Relaxed structures from a DFT study of interstitial Al at the Si core of the basal 90° Shockley partial in SiC (P63mc)

They can include metastable forms and reference structures, such as a clean host or a free molecule. Learned potentials proposed many of the starting structures, and made any amorphous part.

The defect in the dipole's cell (AlC448Si448, charge +1), relaxed in r2SCAN:
897
Lattice="19.5527 -20.1928 -1.5565 17.7566 20.1928 1.5522 0 0 12.3107" pbc="T T T"
Si 8.977 -2.387 -0.186
C 8.893 -5.506 -0.064
C 17.582 -17.97 -0.017
Si 19.377 -17.342 -0.011
C 19.453 -15.451 -0.013
Si 15.934 -14.802 -0.014
Si 21.244 -14.822 -0.013
C 15.964 -12.914 -0.014
C 21.281 -12.92 -0.014
Si 14.201 -12.28 -0.014
Si 19.509 -12.29 -0.013
Si 24.852 -12.305 -0.021
C 14.2 -10.409 -0.014
C 19.517 -10.398 -0.012
C 24.865 -10.392 -0.015
Si 12.426 -9.794 -0.015
Si 17.738 -9.769 -0.012
Si 23.081 -9.753 -0.013
Si 28.435 -9.761 -0.016
C 12.409 -7.922 -0.02
C 17.715 -7.877 -0.011
C 23.072 -7.842 -0.01
C 28.451 -7.827 -0.008
Si 8.884 -7.354 -0.036
Si 14.167 -7.286 -0.013
Si 19.482 -7.243 -0.009
Si 24.853 -7.194 -0.009
Si 30.258 -7.238 -0.004
C 14.125 -5.41 -0.01
C 19.425 -5.352 -0.007
C 24.817 -5.281 -0.004
C 30.31 -5.34 0.007
Si 10.645 -4.889 -0.02
Si 5.419 -4.812 -0.022
Si 15.867 -4.751 -0.007
Si 21.185 -4.705 -0.007
Si 32.15 -4.746 0.002
Si 26.602 -4.603 0.024
C 10.654 -3.058 -0.01
C 5.504 -2.926 -0.02
C 15.764 -2.86 0.001
C 21.058 -2.807 -0.005
C 32.391 -2.841 0.045
Si 13.981 -2.256 0.003
Si 3.807 -2.237 0.009
Si 19.239 -2.196 -0.003
C 13.774 -0.368 0.027
C 19.028 -0.31 0.001
C 36.032 -0.308 -0.007
Si 30.666 -2.305 0.066
Si 24.528 -2.103 0.053
C 4.065 -0.344 0.069
Si 5.94 0.246 0.121
Si 11.983 0.228 0.07
C 26.403 -2.675 0.153
Si 27.079 0.582 0.376
Si 9.404 0.204 1.2
C 8.079 -3.028 1.362
Si 25.013 0.555 1.417
C 8.963 2.096 1.412
C 20.236 -17.98 1.531
C 22.119 -15.464 1.527
C 16.801 -15.439 1.523
Si 18.582 -14.811 1.525
Si 23.92 -14.848 1.52
C 13.32 -12.893 1.524
C 18.619 -12.916 1.525
C 23.952 -12.935 1.52
Si 16.852 -12.286 1.524
Si 22.177 -12.294 1.524
C 11.546 -10.416 1.524
C 16.855 -10.404 1.525
C 22.188 -10.393 1.526
C 27.539 -10.405 1.522
Si 9.771 -9.809 1.522
Si 15.08 -9.781 1.525
Si 20.405 -9.763 1.527
Si 25.76 -9.75 1.525
C 9.764 -7.945 1.51
C 15.058 -7.899 1.524
C 20.385 -7.863 1.529
C 25.762 -7.825 1.529
Si 11.528 -7.328 1.524
Si 16.818 -7.26 1.528
Si 22.16 -7.226 1.529
Si 27.55 -7.185 1.531
C 6.264 -5.456 1.514
C 11.508 -5.468 1.528
C 16.764 -5.375 1.532
C 22.105 -5.33 1.533
C 27.556 -5.254 1.541
Si 8.035 -4.877 1.456
Si 13.238 -4.79 1.528
Si 18.515 -4.728 1.533
Si 23.874 -4.673 1.538
Si 29.398 -4.691 1.531
C 2.912 -2.872 1.541
C 13.163 -2.899 1.54
C 18.395 -2.834 1.537
C 29.49 -2.787 1.511
Si 6.383 -2.357 1.524
Si 11.394 -2.312 1.524
Si 16.594 -2.218 1.542
C 1.36 -0.317 1.55
C 21.646 -0.287 1.544
C 33.383 -0.295 1.502
Si 19.854 0.333 1.548
Si 35.188 0.334 1.524
Si 29.912 0.368 1.511
C 3.357 2.196 1.549
C 14.369 2.176 1.55
C 19.698 2.225 1.546
C 30.071 2.263 1.539
C 24.877 2.407 1.549
Si 5.185 2.8 1.542
Si 10.746 2.757 1.514
Si 16.137 2.821 1.546
Si 21.437 2.875 1.546
Si 31.851 2.88 1.537
C 5.248 4.701 1.534
C 10.682 4.66 1.53
C 16.057 4.711 1.542
C 21.379 4.758 1.548
C 31.913 4.765 1.536
Si 7.055 5.311 1.507
Si 12.463 5.314 1.539
Si 17.826 5.356 1.543
Si 28.412 5.458 1.547
C 7.075 7.233 1.526
C 12.441 7.224 1.54
C 17.794 7.25 1.543
C 23.109 7.294 1.549
C 28.419 7.319 1.54
Si 10.652 7.851 1.538
Si 16.01 7.866 1.543
Si 21.333 7.894 1.545
Si 26.644 7.918 1.547
C 10.66 9.769 1.543
C 16.01 9.76 1.544
C 21.328 9.769 1.542
C 26.642 9.776 1.537
Si 14.234 10.391 1.544
Si 19.558 10.397 1.543
Si 24.866 10.386 1.539
C 14.264 12.297 1.548
C 19.578 12.286 1.544
C 24.868 12.251 1.534
Si 16.054 12.92 1.548
Si 21.354 12.899 1.541
C 21.401 14.78 1.542
Si 17.918 15.445 1.55
C 23.707 -2.777 1.568
Si 21.886 -2.171 1.55
Si 33.231 -2.193 1.574
Si 27.641 -2.1 1.584
C 11.151 -0.422 1.59
C 16.373 -0.332 1.56
Si 3.165 0.304 1.566
Si 14.555 0.283 1.583
Si 26.63 3.007 1.606
C 26.648 4.855 1.574
Si 23.126 5.42 1.557
C 16.121 14.816 1.552
C 18.044 17.342 1.556
Si 16.307 17.986 1.558
C 28.132 -0.246 1.691
C 6.752 -0.521 1.756
C 8.281 -0.527 2.472
Si 8.813 -2.358 2.905
Si 8.884 -7.34 3.044
C 8.882 -5.481 3.019
Si 10.619 -4.833 3.048
Si 24.659 -2.115 3.048
C 30.82 -0.264 2.997
C 24.381 -0.232 3.008
Si 32.57 0.352 3.046
Si 7.941 2.721 2.97
C 7.951 4.644 3.025
C 17.575 -17.969 3.061
Si 19.37 -17.341 3.066
C 19.45 -15.45 3.064
Si 15.945 -14.788 3.063
Si 21.241 -14.821 3.064
C 15.972 -12.905 3.064
C 21.28 -12.92 3.063
Si 14.204 -12.283 3.065
Si 19.508 -12.289 3.065
Si 24.854 -12.308 3.057
C 14.202 -10.412 3.064
C 19.516 -10.398 3.066
C 24.866 -10.394 3.063
Si 12.429 -9.799 3.062
Si 17.737 -9.771 3.065
Si 23.082 -9.754 3.065
Si 28.433 -9.76 3.064
C 12.415 -7.932 3.058
C 17.714 -7.879 3.067
C 23.074 -7.841 3.068
C 28.446 -7.826 3.073
Si 14.169 -7.288 3.062
Si 19.482 -7.244 3.068
Si 24.856 -7.196 3.068
Si 30.246 -7.219 3.078
C 14.128 -5.411 3.063
C 19.423 -5.355 3.072
C 24.827 -5.281 3.07
C 30.278 -5.298 3.088
Si 5.421 -4.817 3.063
Si 15.866 -4.75 3.07
Si 21.184 -4.709 3.073
Si 32.111 -4.716 3.077
Si 26.621 -4.62 3.077
C 5.512 -2.94 3.071
C 10.577 -2.939 3.055
C 15.758 -2.857 3.078
C 21.046 -2.817 3.083
C 32.213 -2.815 3.078
C 26.573 -2.687 3.078
Si 3.806 -2.247 3.079
Si 13.97 -2.25 3.085
Si 19.234 -2.2 3.081
Si 30.434 -2.13 3.075
C 13.686 -0.368 3.14
C 3.984 -0.348 3.108
C 19.017 -0.315 3.079
C 36.02 -0.306 3.075
Si 5.774 0.243 3.144
Si 0.523 0.322 3.092
Si 17.222 0.311 3.089
Si 22.517 0.366 3.056
C 6.07 2.134 3.065
C 11.653 2.119 3.085
C 17.051 2.204 3.083
C 32.704 2.244 3.069
C 22.331 2.253 3.083
C 27.508 2.369 3.14
Si 2.493 2.833 3.091
Si 13.441 2.781 3.089
Si 18.802 2.847 3.081
Si 24.043 2.942 3.105
Si 34.485 2.866 3.072
Si 29.263 2.985 3.084
C 13.369 4.68 3.08
C 18.727 4.732 3.082
C 24.014 4.81 3.103
C 29.291 4.837 3.075
Si 9.755 5.279 3.064
Si 15.148 5.333 3.082
Si 20.484 5.379 3.084
Si 31.063 5.427 3.077
Si 25.766 5.451 3.109
C 9.755 7.208 3.075
C 15.119 7.235 3.082
C 20.456 7.266 3.083
C 25.762 7.314 3.09
Si 7.976 7.865 3.069
Si 13.331 7.854 3.082
Si 18.677 7.879 3.082
Si 23.986 7.911 3.086
Si 29.305 7.915 3.08
C 13.337 9.758 3.084
C 18.673 9.764 3.082
C 23.982 9.774 3.079
Si 11.559 10.405 3.086
Si 16.902 10.394 3.083
Si 22.211 10.393 3.08
C 11.586 12.321 3.096
C 16.929 12.292 3.085
C 22.221 12.271 3.079
Si 13.387 12.926 3.094
Si 18.71 12.915 3.084
Si 23.994 12.869 3.072
C 13.453 14.823 3.103
C 18.772 14.805 3.088
Si 20.556 15.427 3.084
Si 15.263 15.452 3.098
C 15.413 17.352 3.114
Si 18.941 17.978 3.097
Si 11.811 0.219 3.186
Si 27.856 0.556 3.431
Si 8.342 0.215 4.292
C 8.065 -3.008 4.495
Si 29.962 0.524 4.458
C 8.793 2.083 4.502
C 20.235 -17.978 4.603
Si 22.043 -17.357 4.608
C 22.119 -15.462 4.601
C 16.8 -15.44 4.603
Si 18.582 -14.811 4.604
Si 23.919 -14.846 4.595
C 13.317 -12.898 4.604
C 18.619 -12.916 4.604
C 23.952 -12.934 4.596
Si 16.853 -12.285 4.604
Si 22.177 -12.293 4.601
C 11.547 -10.416 4.601
C 16.855 -10.403 4.605
C 22.189 -10.392 4.604
C 27.538 -10.405 4.6
Si 9.771 -9.809 4.597
Si 15.08 -9.78 4.603
Si 20.406 -9.761 4.605
Si 25.76 -9.75 4.603
C 9.765 -7.947 4.583
C 15.057 -7.897 4.603
C 20.389 -7.86 4.607
C 25.761 -7.824 4.609
Si 11.527 -7.325 4.588
Si 16.817 -7.26 4.606
Si 22.165 -7.221 4.608
Si 27.546 -7.178 4.614
C 6.265 -5.462 4.596
C 11.506 -5.462 4.581
C 16.762 -5.376 4.609
C 22.118 -5.322 4.61
C 27.538 -5.242 4.628
Si 8.027 -4.868 4.555
Si 13.245 -4.801 4.603
Si 18.513 -4.729 4.611
Si 23.896 -4.665 4.609
Si 29.349 -4.617 4.612
C 2.92 -2.867 4.62
C 13.177 -2.922 4.613
C 18.387 -2.837 4.615
C 23.797 -2.76 4.604
C 29.35 -2.64 4.608
Si 11.413 -2.365 4.625
Si 6.388 -2.298 4.607
Si 16.592 -2.219 4.618
Si 21.925 -2.171 4.606
Si 33.154 -2.186 4.609
C 1.378 -0.317 4.638
C 16.384 -0.333 4.624
C 21.667 -0.291 4.584
C 33.369 -0.29 4.599
Si 14.579 0.285 4.64
Si 19.863 0.33 4.604
Si 35.174 0.334 4.613
Si 25.094 0.393 4.602
C 3.372 2.191 4.632
C 14.383 2.179 4.623
C 19.7 2.222 4.618
C 24.939 2.289 4.632
C 30.13 2.374 4.613
Si 10.677 2.684 4.598
Si 5.205 2.785 4.626
Si 16.144 2.824 4.621
Si 21.439 2.871 4.619
Si 31.884 2.927 4.611
C 10.649 4.619 4.61
C 5.255 4.691 4.614
C 16.061 4.713 4.62
C 21.378 4.755 4.621
C 26.652 4.83 4.646
C 31.933 4.797 4.614
Si 7.062 5.297 4.587
Si 12.446 5.293 4.616
Si 17.827 5.357 4.62
Si 23.124 5.424 4.627
Si 28.416 5.441 4.626
C 7.078 7.226 4.604
C 12.432 7.213 4.618
C 17.794 7.251 4.62
C 23.107 7.296 4.624
C 28.42 7.308 4.62
Si 10.65 7.851 4.615
Si 16.01 7.866 4.62
Si 21.332 7.895 4.621
Si 26.646 7.915 4.625
C 10.657 9.768 4.621
C 16.011 9.759 4.621
C 21.328 9.769 4.619
C 26.642 9.773 4.615
Si 14.235 10.392 4.623
Si 19.559 10.396 4.62
Si 24.868 10.387 4.616
C 14.267 12.297 4.629
C 19.579 12.284 4.621
C 24.87 12.255 4.611
Si 16.056 12.919 4.627
Si 21.354 12.898 4.619
C 16.124 14.814 4.632
C 21.402 14.778 4.62
Si 17.919 15.446 4.63
C 18.046 17.345 4.64
Si 16.307 17.988 4.643
Si 27.376 -2.067 4.678
C 6.599 -0.401 4.686
Si 3.195 0.3 4.665
Si 26.651 2.971 4.673
C 11.02 -0.536 4.835
C 26.878 -0.233 4.798
C 9.481 -0.555 5.513
Si 8.977 -2.387 5.97
C 17.585 -17.968 6.136
Si 19.378 -17.341 6.142
C 19.454 -15.45 6.142
Si 15.936 -14.8 6.141
Si 21.244 -14.822 6.142
C 15.965 -12.911 6.142
C 21.282 -12.92 6.141
Si 14.201 -12.28 6.141
Si 19.51 -12.289 6.142
Si 24.852 -12.306 6.135
C 14.2 -10.408 6.141
C 19.517 -10.397 6.143
C 24.864 -10.393 6.142
Si 12.426 -9.794 6.139
Si 17.738 -9.769 6.143
Si 23.082 -9.753 6.143
Si 28.434 -9.76 6.141
C 12.409 -7.922 6.135
C 17.715 -7.877 6.144
C 23.074 -7.84 6.147
C 28.446 -7.826 6.15
Si 8.884 -7.354 6.119
Si 14.167 -7.287 6.142
Si 19.483 -7.243 6.146
Si 24.856 -7.194 6.149
Si 30.245 -7.215 6.139
C 8.893 -5.505 6.091
C 14.125 -5.411 6.146
C 19.426 -5.353 6.148
C 30.275 -5.293 6.136
Si 10.645 -4.889 6.135
Si 5.42 -4.812 6.133
Si 15.866 -4.752 6.149
Si 21.188 -4.706 6.147
Si 32.103 -4.704 6.143
C 10.654 -3.058 6.145
C 5.506 -2.926 6.136
C 21.056 -2.811 6.139
C 32.191 -2.792 6.138
Si 19.239 -2.198 6.147
Si 30.394 -2.123 6.13
C 24.211 -0.253 6.106
C 36.032 -0.307 6.14
C 30.642 -0.228 6.073
Si 22.46 0.357 6.129
Si 32.507 0.365 6.116
C 11.68 2.12 6.141
C 32.695 2.248 6.149
Si 7.951 2.725 6.089
C 7.955 4.647 6.125
Si 9.755 5.282 6.144
Si 7.976 7.865 6.146
C 24.826 -5.277 6.156
Si 26.62 -4.616 6.191
C 15.761 -2.861 6.157
Si 13.979 -2.256 6.158
Si 3.811 -2.237 6.165
Si 24.622 -2.109 6.171
C 13.773 -0.369 6.182
C 4.067 -0.344 6.225
C 19.027 -0.313 6.15
Si 11.982 0.228 6.225
Si 0.518 0.323 6.162
Si 17.216 0.311 6.164
C 6.1 2.143 6.182
C 17.049 2.203 6.161
C 22.325 2.252 6.152
C 27.499 2.349 6.229
Si 13.454 2.793 6.153
Si 18.802 2.844 6.157
Si 24.043 2.943 6.153
Si 29.256 2.938 6.168
Si 34.483 2.864 6.153
C 13.374 4.686 6.155
C 18.726 4.731 6.158
C 24.013 4.809 6.157
C 29.285 4.809 6.165
Si 15.15 5.336 6.156
Si 20.484 5.378 6.158
Si 25.768 5.445 6.177
Si 31.056 5.418 6.155
C 9.755 7.21 6.152
C 15.12 7.237 6.158
C 20.456 7.265 6.159
C 25.763 7.31 6.165
Si 13.331 7.853 6.156
Si 18.677 7.878 6.159
Si 23.987 7.909 6.16
Si 29.306 7.916 6.156
C 13.335 9.758 6.158
C 18.674 9.763 6.159
C 23.983 9.773 6.155
Si 11.558 10.406 6.159
Si 16.903 10.392 6.16
Si 22.211 10.392 6.157
C 11.583 12.325 6.165
C 16.932 12.289 6.162
C 22.222 12.27 6.157
Si 13.382 12.935 6.165
Si 18.712 12.914 6.161
Si 23.995 12.866 6.152
C 13.438 14.837 6.168
C 18.776 14.804 6.164
Si 20.559 15.429 6.162
Si 15.25 15.456 6.166
C 15.363 17.358 6.168
Si 18.951 17.978 6.174
C 26.569 -2.681 6.257
Si 5.941 0.246 6.276
Si 27.145 0.535 6.532
Si 9.403 0.205 7.356
C 8.079 -3.028 7.518
Si 8.035 -4.877 7.612
Si 33.212 -2.187 7.643
C 33.391 -0.289 7.638
Si 25.036 0.547 7.567
C 8.963 2.096 7.567
C 20.237 -17.98 7.685
C 22.12 -15.464 7.682
C 16.804 -15.438 7.679
Si 18.585 -14.81 7.68
Si 23.92 -14.847 7.676
C 13.32 -12.889 7.681
C 18.62 -12.915 7.68
C 23.952 -12.935 7.676
Si 16.853 -12.285 7.679
Si 22.177 -12.293 7.68
C 11.546 -10.415 7.68
C 16.856 -10.403 7.681
C 22.189 -10.392 7.682
C 27.539 -10.404 7.679
Si 9.77 -9.808 7.677
Si 15.08 -9.781 7.68
Si 20.405 -9.763 7.683
Si 25.76 -9.749 7.681
C 9.764 -7.945 7.665
C 15.058 -7.899 7.68
C 20.386 -7.863 7.685
C 25.763 -7.824 7.687
Si 11.528 -7.327 7.68
Si 16.818 -7.26 7.683
Si 22.161 -7.225 7.686
Si 27.551 -7.183 7.696
C 6.264 -5.456 7.67
C 11.508 -5.467 7.683
C 16.764 -5.375 7.686
C 22.108 -5.329 7.688
C 27.559 -5.253 7.713
Si 13.238 -4.79 7.684
Si 18.515 -4.728 7.687
Si 23.878 -4.672 7.69
Si 29.401 -4.677 7.698
C 2.912 -2.872 7.693
C 13.163 -2.9 7.697
C 18.395 -2.834 7.689
C 23.721 -2.776 7.672
C 29.486 -2.771 7.723
Si 6.383 -2.357 7.68
Si 11.394 -2.312 7.68
Si 16.594 -2.218 7.696
Si 21.894 -2.171 7.679
C 11.15 -0.423 7.746
C 1.36 -0.317 7.701
C 16.373 -0.333 7.713
C 21.649 -0.288 7.676
Si 3.166 0.304 7.72
Si 14.555 0.283 7.738
Si 19.857 0.332 7.69
Si 35.19 0.335 7.669
Si 29.923 0.383 7.669
C 3.357 2.196 7.704
C 14.368 2.176 7.705
C 19.699 2.224 7.694
C 30.075 2.277 7.712
C 24.887 2.399 7.711
Si 5.185 2.8 7.697
Si 10.746 2.757 7.67
Si 16.137 2.821 7.7
Si 21.438 2.875 7.689
Si 31.856 2.888 7.692
C 5.248 4.701 7.689
C 10.682 4.659 7.686
C 16.057 4.711 7.697
C 21.379 4.757 7.696
C 26.652 4.848 7.728
C 31.915 4.77 7.695
Si 7.055 5.311 7.663
Si 12.463 5.313 7.694
Si 17.826 5.356 7.697
Si 23.126 5.42 7.698
Si 28.414 5.459 7.696
C 7.075 7.234 7.682
C 12.44 7.223 7.696
C 17.793 7.25 7.698
C 23.109 7.293 7.697
C 28.419 7.319 7.694
Si 10.651 7.85 7.692
Si 16.009 7.865 7.698
Si 21.333 7.893 7.697
Si 26.644 7.918 7.7
C 10.657 9.768 7.696
C 16.01 9.759 7.698
C 21.328 9.768 7.697
C 26.642 9.776 7.691
Si 14.235 10.392 7.697
Si 19.559 10.396 7.698
Si 24.866 10.386 7.694
C 14.266 12.297 7.698
C 19.58 12.285 7.699
C 24.868 12.251 7.689
Si 16.055 12.919 7.699
Si 21.355 12.899 7.696
C 16.122 14.814 7.698
C 21.403 14.78 7.697
Si 17.917 15.445 7.7
C 18.044 17.342 7.702
Si 16.305 17.988 7.694
Si 27.659 -2.099 7.791
Si 26.639 2.997 7.751
C 6.752 -0.521 7.912
C 28.146 -0.24 7.909
C 8.281 -0.527 8.627
Si 8.813 -2.357 9.061
Si 7.94 2.721 9.126
C 17.58 -17.971 9.217
Si 19.375 -17.342 9.222
C 19.451 -15.45 9.22
Si 15.949 -14.785 9.219
Si 21.242 -14.821 9.22
C 15.972 -12.904 9.22
C 21.28 -12.92 9.219
Si 14.204 -12.281 9.221
Si 19.508 -12.289 9.22
Si 24.854 -12.307 9.213
C 14.202 -10.411 9.22
C 19.516 -10.398 9.221
C 24.866 -10.392 9.22
Si 12.428 -9.798 9.218
Si 17.737 -9.77 9.221
Si 23.082 -9.754 9.221
Si 28.434 -9.759 9.221
C 12.415 -7.931 9.213
C 17.714 -7.878 9.222
C 23.073 -7.842 9.225
C 28.451 -7.827 9.231
Si 8.884 -7.341 9.2
Si 14.169 -7.287 9.217
Si 19.482 -7.243 9.223
Si 24.855 -7.194 9.226
Si 30.257 -7.235 9.219
C 8.881 -5.481 9.174
C 14.128 -5.411 9.219
C 19.423 -5.353 9.226
C 24.823 -5.282 9.231
C 30.309 -5.34 9.215
Si 5.42 -4.817 9.219
Si 10.619 -4.833 9.204
Si 15.867 -4.749 9.226
Si 21.184 -4.707 9.226
Si 32.139 -4.727 9.216
Si 26.611 -4.607 9.244
C 5.509 -2.94 9.227
C 10.577 -2.939 9.211
C 15.76 -2.856 9.233
C 21.053 -2.812 9.224
C 32.354 -2.829 9.176
C 26.447 -2.672 9.193
Si 3.803 -2.247 9.234
Si 13.971 -2.25 9.24
Si 19.238 -2.197 9.229
Si 30.622 -2.207 9.177
Si 24.581 -2.102 9.174
C 19.019 -0.313 9.226
C 30.851 -0.266 9.155
C 36.023 -0.306 9.223
C 24.325 -0.212 9.152
Si 0.524 0.321 9.244
Si 17.223 0.312 9.24
Si 32.609 0.349 9.189
Si 22.488 0.375 9.194
C 6.069 2.134 9.221
C 11.653 2.119 9.241
C 17.051 2.204 9.236
C 32.713 2.244 9.226
C 22.315 2.261 9.231
Si 2.494 2.833 9.245
Si 13.442 2.781 9.244
Si 18.802 2.847 9.232
Si 34.495 2.867 9.226
Si 24.019 2.969 9.244
Si 29.255 3.012 9.225
C 7.951 4.644 9.181
C 13.369 4.68 9.235
C 18.727 4.733 9.235
C 24.006 4.828 9.245
C 29.288 4.851 9.234
Si 9.755 5.279 9.22
Si 15.149 5.333 9.237
Si 20.484 5.38 9.235
Si 31.063 5.434 9.231
C 9.755 7.208 9.23
C 15.119 7.235 9.237
C 20.457 7.267 9.236
C 25.762 7.317 9.243
Si 7.977 7.865 9.225
Si 13.331 7.854 9.236
Si 18.677 7.879 9.236
Si 23.985 7.911 9.238
Si 29.304 7.917 9.235
C 13.336 9.758 9.237
C 18.674 9.764 9.236
C 23.982 9.774 9.233
Si 11.559 10.406 9.232
Si 16.902 10.394 9.237
Si 22.21 10.393 9.235
C 11.585 12.323 9.231
C 16.93 12.292 9.238
C 22.221 12.271 9.235
Si 13.384 12.933 9.233
Si 18.71 12.915 9.238
Si 23.994 12.869 9.228
C 13.447 14.832 9.228
C 18.772 14.805 9.239
Si 20.556 15.427 9.238
Si 15.258 15.455 9.233
C 15.401 17.355 9.221
Si 18.941 17.978 9.244
C 13.687 -0.368 9.295
C 3.982 -0.348 9.263
Si 5.773 0.243 9.299
Si 11.812 0.219 9.342
C 27.511 2.38 9.31
Si 25.763 5.455 9.257
Si 27.771 0.563 9.586
Si 8.342 0.214 10.447
Si 30.081 0.623 10.582
C 9.765 -7.947 10.738
Si 11.527 -7.325 10.743
C 11.507 -5.462 10.736
Si 8.026 -4.868 10.71
C 8.064 -3.008 10.65
C 21.65 -0.282 10.737
C 8.793 2.083 10.657
Si 7.062 5.297 10.742
C 20.236 -17.979 10.76
C 22.119 -15.462 10.757
C 16.799 -15.444 10.757
Si 18.583 -14.813 10.76
Si 23.92 -14.846 10.751
C 13.316 -12.897 10.759
C 18.618 -12.918 10.759
C 23.952 -12.934 10.751
Si 16.853 -12.285 10.76
Si 22.176 -12.293 10.757
C 11.546 -10.415 10.757
C 16.855 -10.403 10.76
C 22.188 -10.393 10.759
C 27.539 -10.406 10.755
Si 9.771 -9.809 10.752
Si 15.08 -9.779 10.759
Si 20.405 -9.762 10.76
Si 25.763 -9.746 10.758
C 15.057 -7.896 10.758
C 20.387 -7.861 10.762
C 25.768 -7.816 10.764
Si 16.818 -7.259 10.761
Si 22.162 -7.222 10.763
Si 27.557 -7.161 10.77
C 6.264 -5.462 10.751
C 16.763 -5.375 10.764
C 22.111 -5.322 10.765
C 27.57 -5.196 10.784
Si 13.245 -4.801 10.758
Si 18.514 -4.727 10.765
Si 23.884 -4.666 10.765
Si 29.456 -4.665 10.764
C 2.913 -2.866 10.775
C 13.178 -2.921 10.768
C 29.97 -2.896 10.771
C 18.394 -2.834 10.769
C 23.763 -2.755 10.759
Si 11.414 -2.365 10.78
Si 6.386 -2.298 10.763
Si 16.596 -2.218 10.772
Si 21.904 -2.163 10.76
Si 33.226 -2.203 10.753
Si 26.84 -1.904 10.841
C 6.598 -0.401 10.841
C 1.375 -0.317 10.794
C 16.387 -0.332 10.779
C 33.39 -0.302 10.751
Si 3.193 0.3 10.82
Si 14.581 0.286 10.795
Si 19.853 0.333 10.758
Si 35.191 0.331 10.767
Si 24.939 0.502 10.757
C 3.372 2.191 10.788
C 14.385 2.179 10.778
C 19.692 2.225 10.772
C 24.876 2.366 10.784
C 30.125 2.417 10.77
Si 10.677 2.685 10.753
Si 5.205 2.785 10.781
Si 16.145 2.824 10.776
Si 21.428 2.877 10.772
Si 31.904 2.941 10.765
Si 26.621 2.987 10.83
C 10.65 4.62 10.765
C 5.255 4.691 10.769
C 16.062 4.713 10.775
C 21.376 4.76 10.775
C 26.642 4.841 10.8
C 31.934 4.802 10.77
Si 12.446 5.294 10.771
Si 17.829 5.357 10.775
Si 23.119 5.433 10.78
Si 28.409 5.45 10.783
C 7.078 7.226 10.759
C 12.433 7.213 10.773
C 17.795 7.251 10.775
C 23.106 7.301 10.778
C 28.418 7.313 10.776
Si 10.65 7.852 10.769
Si 16.011 7.866 10.775
Si 21.331 7.897 10.776
Si 26.643 7.918 10.779
C 10.659 9.77 10.773
C 16.01 9.76 10.775
C 21.326 9.771 10.774
C 26.641 9.775 10.77
Si 14.235 10.394 10.774
Si 19.557 10.397 10.776
Si 24.866 10.387 10.771
C 14.265 12.3 10.775
C 19.578 12.286 10.777
C 24.869 12.255 10.766
Si 16.054 12.921 10.776
Si 21.353 12.898 10.774
C 16.121 14.817 10.776
C 21.4 14.779 10.776
Si 17.917 15.447 10.778
C 18.043 17.345 10.782
Si 16.303 17.987 10.773
C 26.654 -0.053 10.935
Al 28.967 -1.347 11.049
C 11.02 -0.536 10.99
C 9.481 -0.555 11.667
C 30.635 -0.302 12.209
Si 7.952 2.725 12.245
C 24.155 -0.236 12.278
Si 0.519 0.322 12.321
Si 17.217 0.311 12.323
Si 32.544 0.345 12.269
Si 22.42 0.367 12.3
C 6.1 2.143 12.337
C 11.68 2.12 12.296
C 17.049 2.204 12.318
C 32.692 2.234 12.301
C 22.304 2.261 12.312
Si 2.491 2.836 12.32
Si 13.454 2.793 12.308
Si 18.802 2.844 12.316
Si 34.488 2.859 12.309
Si 24.012 2.974 12.318
Si 29.236 2.952 12.339
C 7.955 4.647 12.28
C 13.375 4.686 12.311
C 18.727 4.731 12.315
C 24.002 4.83 12.32
C 29.28 4.816 12.32
Si 9.756 5.283 12.299
Si 15.152 5.336 12.312
Si 20.485 5.379 12.317
Si 31.055 5.42 12.313
Si 25.762 5.453 12.336
C 9.756 7.211 12.307
C 15.121 7.237 12.313
C 20.457 7.266 12.316
C 25.761 7.315 12.321
Si 7.977 7.865 12.301
Si 13.333 7.853 12.311
Si 18.677 7.879 12.315
Si 23.985 7.91 12.318
Si 29.304 7.918 12.313
C 13.338 9.757 12.313
C 18.673 9.765 12.315
C 23.982 9.774 12.312
Si 11.561 10.402 12.314
Si 16.901 10.394 12.315
Si 22.21 10.393 12.313
C 11.589 12.316 12.318
C 16.928 12.293 12.317
C 22.221 12.271 12.312
Si 13.386 12.926 12.317
Si 18.709 12.916 12.316
Si 23.995 12.867 12.307
C 13.454 14.829 12.318
C 18.771 14.807 12.318
Si 20.556 15.43 12.317
Si 15.265 15.452 12.319
C 15.41 17.351 12.32
Si 18.942 17.978 12.328
C 27.479 2.374 12.38
